Relaxed surfaces of Sr3AlAs3 (Cmce)

Miller indices refer to the conventional cell with roughly a = 19.0 Å, b = 6.5 Å, c = 12.6 Å. A slab's termination, or an adsorbate's site, needn't be the most stable one. Unless it was free, the lattice is the bulk crystal's, which may come from another functional.

A (001) slab (4 Al, 12 As and 12 Sr atoms), relaxed in PBEsol:
28
Lattice="6.5267 0 0 3.2634 9.5151 0 0 0 25.5177" pbc="T T F"
Sr 5.347 0 7.711
As 4.632 3.004 8.068
Sr 1.248 3.446 8.074
Sr 4.511 6.069 8.074
As 7.896 6.511 8.068
As 1.898 0 8.22
Al 3.264 1.592 9.574
Al 6.528 7.923 9.574
As 4.64 0 10.918
As 1.915 3.032 11.112
As 5.179 6.483 11.112
Sr 5.265 3.34 11.275
Sr 8.529 6.175 11.275
Sr 1.152 0 11.478
Sr 4.415 0 14.039
Sr 2.002 3.34 14.242
Sr 5.265 6.175 14.242
As 5.179 3.032 14.406
As 8.442 6.483 14.406
As 1.377 0 14.6
Al 6.528 1.592 15.943
Al 3.264 7.923 15.943
As 5.161 0 17.298
Sr 4.511 3.446 17.443
Sr 7.775 6.069 17.443
As 1.369 3.004 17.45
As 4.632 6.511 17.45
Sr 2.084 0 17.806

A (100) slab (8 Al, 24 As and 24 Sr atoms), relaxed in PBEsol:
56
Lattice="6.5267 0 0 0 12.6221 0 0 0 31.6464" pbc="T T F"
Sr 4.52 1.729 7.807
Sr 1.257 4.582 7.807
Sr 5.27 8.04 7.807
Sr 2.007 10.893 7.807
As 1.37 1.472 8.007
As 4.633 4.839 8.007
As 1.894 7.783 8.007
As 5.157 11.15 8.007
Al 0 0 9.444
Al 3.263 6.311 9.444
As 5.152 1.323 11.07
Sr 2.111 1.884 11.068
Sr 5.374 4.427 11.068
As 1.889 4.988 11.07
As 4.638 7.634 11.07
Sr 1.152 8.195 11.068
Sr 4.416 10.738 11.068
As 1.374 11.299 11.07
Al 0 0 12.681
Al 3.263 6.311 12.681
As 1.341 1.52 14.094
As 4.604 4.791 14.094
As 1.923 7.831 14.094
As 5.186 11.102 14.094
Sr 4.492 1.657 14.428
Sr 1.229 4.654 14.428
Sr 5.298 7.968 14.428
Sr 2.034 10.965 14.428
Sr 1.229 1.657 17.218
Sr 4.492 4.654 17.218
Sr 2.034 7.968 17.218
Sr 5.298 10.965 17.218
As 4.604 1.52 17.552
As 1.341 4.791 17.552
As 5.186 7.831 17.552
As 1.923 11.102 17.552
Al 3.263 0 18.965
Al 0 6.311 18.965
As 1.889 1.323 20.576
Sr 5.374 1.884 20.578
Sr 2.111 4.427 20.578
As 5.152 4.988 20.576
As 1.374 7.634 20.576
Sr 4.416 8.195 20.578
Sr 1.152 10.738 20.578
As 4.638 11.299 20.576
Al 3.263 0 22.203
Al 0 6.311 22.203
As 4.633 1.472 23.64
As 1.37 4.839 23.64
As 5.157 7.783 23.64
As 1.894 11.15 23.64
Sr 1.257 1.729 23.839
Sr 4.52 4.582 23.839
Sr 2.007 8.04 23.839
Sr 5.27 10.893 23.839

A (221) slab (16 Al, 48 As and 48 Sr atoms), relaxed in PBEsol:
112
Lattice="10.0591 0 0 2.1174 25.9881 0 0 0 27.2252" pbc="T T F"
As 2.662 9.212 8.086
As 6.121 16.472 8.118
Sr 5.77 3.297 8.195
Al 4.647 14.659 8.326
Sr 3.908 22.969 8.534
As 5.459 6.178 8.699
Al 0.699 8.143 8.797
As 2.286 15.142 8.791
Sr 9.319 16.018 8.815
Sr 6.95 19.275 8.79
As 6.706 22.298 8.784
As 8.6 2.877 8.916
Sr 5.799 9.307 8.853
As 3.71 25.955 8.864
Sr 2.549 12.119 9.065
Sr 1.555 3.154 9.201
As 5.487 12.571 9.446
Sr 3.074 18.095 9.407
As 9.93 18.89 9.43
Al 3.489 7.345 9.482
Sr 7.016 25.239 9.641
Sr 8.332 5.861 9.74
Sr 9.586 22.171 9.721
Al 9.469 0.752 9.789
As 8.782 9.063 9.789
As 1.414 6.14 10.084
Sr 8.381 12.06 10.447
As 4.319 2.319 10.65
As 9.931 25.113 10.591
As 2.676 21.386 10.827
Al 2.499 0.643 11.056
Sr 5.837 15.378 11.125
As 5.488 18.434 11.441
Al 10.826 19.9 11.446
Sr 4.647 5.319 11.7
As 4.464 8.519 11.686
Sr 1.426 8.995 11.706
As 8.801 14.991 11.731
Sr 7.364 2.111 11.814
Sr 6.007 21.731 11.751
Sr 1.849 15.251 11.886
As 1.535 12.054 11.99
As 0.547 1.71 12.108
Sr 2.462 24.426 12.114
Sr 4.813 11.558 12.404
Al 3.684 19.743 12.435
As 5.587 24.765 12.441
Sr 8.432 18.091 12.484
As 7.628 5.155 12.713
Sr 7.464 8.384 12.685
As 9.004 21.207 12.693
Sr 0.636 4.783 12.782
As 1.788 18.22 12.943
Al 9.66 13.118 13.099
Sr 8.633 24.341 13.369
As 7.822 11.471 13.47
As 4.354 14.518 13.755
Sr 3.543 1.647 13.856
Al 2.517 12.87 14.126
As 10.389 7.768 14.282
Sr 11.54 21.206 14.444
As 3.172 4.781 14.533
Sr 4.713 17.605 14.54
As 4.548 20.833 14.512
Sr 3.744 7.897 14.741
As 6.589 1.223 14.784
Al 8.493 6.246 14.79
Sr 7.363 14.43 14.821
Sr 9.715 1.562 15.111
As 11.63 24.278 15.117
As 10.642 13.935 15.235
Sr 10.328 10.737 15.339
Sr 4.813 23.878 15.411
Sr 6.17 4.257 15.475
As 3.375 10.997 15.495
Sr 10.751 16.993 15.519
As 7.712 17.469 15.539
Sr 7.53 20.669 15.526
Al 1.35 6.088 15.78
As 6.689 7.554 15.784
Sr 6.339 10.61 16.1
Al 9.678 25.345 16.17
As 9.5 4.602 16.398
As 2.245 0.875 16.634
As 7.858 23.669 16.575
Sr 3.795 13.929 16.778
As 10.763 19.848 17.142
As 3.395 16.925 17.436
Al 2.707 25.236 17.436
Sr 2.59 3.817 17.505
Sr 3.845 20.127 17.485
Sr 5.16 0.749 17.585
Al 8.688 18.643 17.743
As 2.247 7.098 17.795
Sr 9.103 7.894 17.818
As 6.689 13.417 17.779
Sr 10.621 22.834 18.024
Sr 9.627 13.869 18.161
As 3.577 23.111 18.309
As 8.467 0.033 18.361
As 5.471 3.69 18.441
Sr 5.226 6.713 18.435
Sr 2.857 9.97 18.41
As 9.89 10.846 18.434
Sr 6.377 16.681 18.372
Al 11.477 17.845 18.428
As 6.717 19.811 18.526
Sr 8.268 3.019 18.691
Al 7.529 11.329 18.899
Sr 6.407 22.691 19.03
As 6.055 9.517 19.107
As 9.515 16.776 19.139

A (110) slab (8 Al, 24 As and 24 Sr atoms), relaxed in PBEsol:
56
Lattice="10.0591 0 0 0 12.6221 0 0 0 27.2725" pbc="T T F"
As 1.657 11.341 7.634
Sr 1.76 8.357 7.819
As 4.549 7.853 8.278
Sr 4.807 11.053 8.398
Al 9.723 12.177 8.566
As 4.357 1.714 8.92
Sr 4.765 4.803 8.976
Sr 7.396 7.965 9.192
As 7.758 11.084 9.332
Al 2.492 0.255 9.406
As 7.682 4.744 9.826
Sr 7.244 1.613 9.966
Sr 0.692 4.22 10.009
As 0.36 1.195 10.261
As 0.486 7.464 10.451
Sr 0.464 10.571 11.128
Sr 3.879 8.062 11.269
As 3.459 11.234 11.289
Al 8.593 6.263 11.499
As 3.285 4.786 11.733
Sr 3.644 1.662 12.033
Sr 6.477 11.011 12.291
As 6.851 7.861 12.355
Al 1.52 6.328 12.453
Sr 6.219 4.706 12.893
As 6.624 1.586 13.09
Sr 9.704 1.826 13.136
As 9.67 4.98 13.331
As 9.39 11.291 13.942
Sr 9.356 8.137 14.136
As 2.377 7.897 14.183
Sr 2.781 11.017 14.38
Al 7.48 0.017 14.819
As 2.15 1.55 14.918
Sr 2.523 4.699 14.981
Sr 5.356 7.973 15.24
As 5.715 11.097 15.539
Al 0.407 12.574 15.774
Sr 5.121 1.751 16.004
As 5.542 4.923 15.983
Sr 8.536 4.26 16.145
As 8.514 1.153 16.822
As 8.641 7.506 17.012
Sr 1.756 7.924 17.306
Sr 8.308 10.531 17.263
As 1.318 11.055 17.446
As 1.243 4.773 17.941
Al 6.509 6.566 17.866
Sr 1.604 1.654 18.081
Sr 4.235 11.114 18.296
As 4.644 8.025 18.352
Al 9.337 5.866 18.706
Sr 4.193 4.742 18.875
As 4.452 1.542 18.994
Sr 7.24 2.046 19.454
As 7.344 5.03 19.638

A (010) slab (16 Al, 48 As and 48 Sr atoms), relaxed in PBEsol with the first 34 atoms held:
112
Lattice="12.6221 0 0 0 19.0301 0 0 0 28.6891" pbc="T T F"
Al 0 1.613 12.344
Al 6.311 7.902 12.344
Al 6.311 11.128 12.344
Al 0 17.417 12.344
Sr 4.408 0 13.489
Sr 1.903 9.515 13.489
Sr 7.964 3.366 13.575
Sr 10.969 6.149 13.575
Sr 10.969 12.881 13.575
Sr 7.964 15.664 13.575
As 1.302 0 13.725
As 11.096 3.025 13.684
As 7.838 6.49 13.684
As 5.009 9.515 13.725
As 7.838 12.54 13.684
As 11.096 16.005 13.684
As 7.613 0 14.227
As 11.32 9.515 14.227
As 4.785 3.025 14.267
As 1.527 6.49 14.267
As 1.527 12.54 14.267
As 4.785 16.005 14.267
Sr 1.653 3.366 14.377
Sr 4.658 6.149 14.377
Sr 4.658 12.881 14.377
Sr 1.653 15.664 14.377
Sr 10.719 0 14.462
Sr 8.214 9.515 14.462
Al 6.311 1.613 15.607
Al 0 7.902 15.607
Al 0 11.128 15.607
Al 6.311 17.417 15.607
Sr 1.903 0 16.752
Sr 4.408 9.515 16.752
As 8.039 0 7.689
As 10.894 9.515 7.689
Al 6.756 1.407 9.063
Al 12.177 8.108 9.063
Al 12.177 10.922 9.063
Al 6.756 17.623 9.063
Sr 1.946 0 10.206
Sr 4.365 9.515 10.206
As 5.078 0 10.316
Sr 11.009 3.334 10.338
Sr 7.924 6.181 10.338
As 1.233 9.515 10.316
Sr 7.924 12.849 10.338
Sr 11.009 15.696 10.338
As 7.786 3.085 10.473
As 11.147 6.43 10.473
As 11.147 12.6 10.473
As 7.786 15.945 10.473
As 11.474 0 10.81
As 7.459 9.515 10.81
As 1.544 3.032 11.039
As 4.767 6.483 11.039
As 4.767 12.547 11.039
As 1.544 15.998 11.039
Sr 4.687 3.336 11.16
Sr 1.624 6.179 11.16
Sr 1.624 12.851 11.16
Sr 4.687 15.694 11.16
Sr 8.494 0 11.278
Sr 10.439 9.515 11.278
Sr 10.942 3.339 16.799
Sr 7.991 6.176 16.799
Sr 7.991 12.854 16.799
Sr 10.942 15.691 16.799
As 7.843 3.018 16.944
As 11.091 6.497 16.944
As 11.091 12.534 16.944
As 7.843 16.012 16.944
As 5.084 0 17.099
As 1.227 9.515 17.099
As 11.355 0 17.352
As 7.578 9.515 17.352
As 1.418 3.023 17.53
As 4.893 6.492 17.53
As 4.893 12.538 17.53
As 1.418 16.007 17.53
Sr 4.607 3.321 17.626
Sr 1.704 6.194 17.626
Sr 1.704 12.836 17.626
Sr 4.607 15.709 17.626
Sr 8.31 0 17.73
Sr 10.623 9.515 17.73
Al 12.525 1.562 18.877
Al 6.409 7.953 18.877
Al 6.409 11.077 18.877
Al 12.525 17.468 18.877
Sr 7.766 3.619 20.021
Sr 11.167 5.896 20.021
Sr 11.167 13.134 20.021
Sr 7.766 15.411 20.021
Sr 4.4 0 20.236
As 10.855 2.803 20.22
As 8.078 6.712 20.22
Sr 1.911 9.515 20.236
As 8.078 12.318 20.22
As 10.855 16.228 20.22
As 1.28 0 20.308
As 5.031 9.515 20.308
As 4.848 3.025 20.663
Sr 1.779 3.391 20.691
Sr 4.532 6.124 20.691
As 1.463 6.49 20.663
As 1.463 12.54 20.663
Sr 4.532 12.906 20.691
Sr 1.779 15.639 20.691
As 4.848 16.005 20.663
Sr 11.102 0 21.361
Sr 7.831 9.515 21.361

A (111) slab (8 Al, 24 As and 24 Sr atoms), relaxed in PBEsol with the first 21 atoms held:
56
Lattice="10.0591 0 0 2.1174 14.051 0 0 0 26.6216" pbc="T T F"
Sr 9.392 5.189 11.284
As 2.728 4.665 11.557
Sr 6.759 8.285 11.793
Sr 8.594 1.196 11.923
Sr 3.548 11.924 12.448
As 6.661 11.478 12.502
Sr 2.805 7.552 12.721
As 9.75 7.999 12.666
Sr 5.7 4.229 13.246
Sr 9.652 11.191 13.376
As 1.507 0.76 13.612
Sr 4.902 0.236 13.885
As 8.691 3.716 14.008
Sr 1.746 3.946 14.394
As 5.413 7.136 14.429
As 2.565 10.125 14.756
Al 9.592 1.586 14.887
Al 10.651 8.612 14.887
As 9.939 13.91 14.944
Sr 5.96 10.232 15.337
Sr 8.333 6.532 15.377
As 3.706 3.568 8.041
Sr 7.95 7.022 7.976
Sr 6.964 2.94 8.651
As 10.771 6.569 8.687
Sr 3.722 6.675 8.865
Al 1.523 4.278 9.036
As 7.61 9.723 9.051
As 4.833 12.826 9.134
As 9.824 2.645 9.527
Al 2.848 11.645 9.506
Sr 10.494 9.307 9.933
Sr 7.935 12.781 9.946
Al 5.645 10.703 10.032
As 6.449 5.607 10.209
Al 4.601 3.89 10.274
As 3.58 9.405 10.386
Sr 2.432 1.508 10.508
As 10.936 12.306 10.733
As 5.617 1.707 11.155
As 4.365 2.942 15.788
Al 3.657 8.133 15.816
Al 2.677 1.201 16.071
As 1.612 6.626 16.122
Sr 2.682 12.877 16.176
As 8.937 9.664 16.518
As 5.669 13.031 16.619
Sr 7.31 2.655 16.651
As 0.476 1.773 17.183
Sr 4.75 5.603 17.192
Sr 8.488 12.613 17.195
Sr 1.552 9.095 17.911
Sr 10.472 4.596 18.104
As 4.459 8.709 18.054
As 7.658 5.351 18.18
Sr 7.271 8.214 18.698

A (111) slab (12 Al, 36 As and 36 Sr atoms), relaxed in PBEsol:
84
Lattice="10.0591 0 0 2.1174 14.051 0 0 0 31.8737" pbc="T T F"
As 10.113 8.035 7.637
Sr 3.026 8.55 7.575
Sr 10.678 5.015 8.246
As 1.678 1.969 8.349
Sr 5.169 4.42 8.661
Sr 9.962 11.092 8.815
As 8.068 3.869 9.083
As 5.306 7.368 9.155
Sr 4.688 0.449 9.546
Al 9.439 1.883 9.495
Al 10.793 8.366 9.932
As 9.979 13.964 9.901
As 2.592 10.201 10.012
Sr 8.046 6.667 10.398
Al 2.222 2.609 10.574
Sr 5.863 10.132 10.644
Al 3.595 8.008 10.788
As 1.766 6.349 10.91
As 4.501 2.969 11.153
Sr 2.716 13.145 11.208
As 8.928 9.545 11.276
As 5.73 12.898 11.769
Sr 7.39 2.544 11.917
As 0.424 2.062 12.051
Sr 8.703 12.51 12.539
Sr 4.602 5.601 12.626
Sr 1.491 9.302 13
As 4.541 8.655 13.061
Sr 10.701 4.862 13.279
As 7.621 5.353 13.269
Sr 3.52 1.402 13.664
Sr 7.577 8.502 14.032
As 11.597 12.205 14.105
Sr 4.928 11.538 14.481
As 6.565 0.993 14.611
Sr 9.697 1.276 14.944
As 3.252 4.324 15.042
As 10.557 7.412 15.292
Al 8.548 5.924 15.483
Al 9.625 12.934 15.505
As 7.856 11.204 15.571
Sr 6.232 3.797 15.901
Sr 3.827 7.541 15.973
As 2.203 0.134 16.303
Al 1.511 5.415 16.391
Al 2.551 12.456 16.369
As 9.561 3.927 16.581
As 6.807 7.015 16.831
Sr 10.422 10.062 16.93
As 3.494 10.345 17.262
Sr 7.248 13.851 17.393
Sr 2.482 2.836 17.841
As 10.638 13.184 17.769
Sr 6.539 9.936 18.21
As 2.438 5.985 18.605
Sr 9.417 6.477 18.594
As 5.518 2.684 18.812
Sr 8.568 2.037 18.874
Sr 5.457 5.737 19.248
Sr 3.474 12.879 19.335
As 9.635 9.277 19.823
Sr 2.669 8.795 19.957
As 6.446 12.491 20.104
As 1.131 1.793 20.598
As 5.558 8.369 20.72
Sr 9.46 12.244 20.665
As 8.294 4.99 20.963
Al 6.464 3.331 21.085
Sr 4.196 1.207 21.23
Al 7.838 8.729 21.3
Sr 2.014 4.671 21.476
As 7.467 1.137 21.862
Al 9.325 2.972 21.942
As 2.197 11.425 21.973
Sr 5.371 10.889 22.328
Al 10.679 9.455 22.379
As 4.753 3.97 22.719
As 1.991 7.469 22.79
Sr 0.097 0.246 23.059
Sr 4.89 6.918 23.213
As 8.382 9.369 23.525
Sr 9.44 6.324 23.628
As 10.005 3.304 24.237
Sr 7.034 2.789 24.298
